Relaxed structures: P63mc CdBr2(0001) [4H polytype] on R-3m Bi2Se3(0001)

1 cell of CdBr2(0001) on 1 of Bi2Se3(0001), with [1-210] along [1-210]; the film is strained by +4.0% and +4.0% in the plane and −3.2% along its normal. The learned potential PET-MAD placed the film on the substrate, for up to three pairs of terminations. DFT then relaxed up to 6 Å on each side of the interface, with the rest of the substrate held and the rest of the film rigid, and the same atoms of each slab alone.

The interface (6 Bi, 8 Br, 4 Cd and 9 Se atoms), relaxed in r2SCAN+rVV10:
27
Lattice="4.1476 0 0 -2.0738 3.5919 0 0 0 64" pbc="T T F"
Se 0.008 0.007 6.71
Bi 2.08 1.204 8.248
Se 0.005 2.398 10.185
Bi 0 0 12.104
Se 2.074 1.197 13.663
Se 0 2.395 16.409
Bi 0 0 17.968
Se 2.074 1.197 19.903
Bi 0 2.395 21.839
Se 0 0 23.398
Se 2.074 1.197 26.144
Bi 0 2.395 27.703
Se 2.073 3.589 29.633
Bi 2.072 1.194 31.56
Se 0.001 2.393 33.105
Br -2.068 3.586 36.062
Cd 2.08 1.191 37.544
Br 0.008 2.387 39.026
Br -2.044 3.569 42.105
Cd 0.03 2.372 43.601
Br 2.105 1.174 45.103
Br -2.047 3.558 48.213
Cd 2.101 1.164 49.709
Br 0.028 2.361 51.211
Br -2.042 3.555 54.314
Cd 0.032 2.358 55.805
Br 2.105 1.16 57.292

The strained slab of P63mc CdBr2(0001) [4H polytype] alone (8 Br and 4 Cd atoms), relaxed in r2SCAN+rVV10:
12
Lattice="4.1476 0 0 -2.0738 3.5919 0 0 0 34.56" pbc="T T F"
Br -2.039 3.562 6.649
Cd 2.11 1.171 8.138
Br 0.037 2.364 9.625
Br -2.036 3.563 12.723
Cd 0.038 2.366 14.219
Br 2.113 1.169 15.721
Br -2.04 3.552 18.831
Cd 2.109 1.158 20.327
Br 0.036 2.355 21.829
Br -2.034 3.549 24.932
Cd 0.04 2.353 26.423
Br 2.113 1.155 27.911
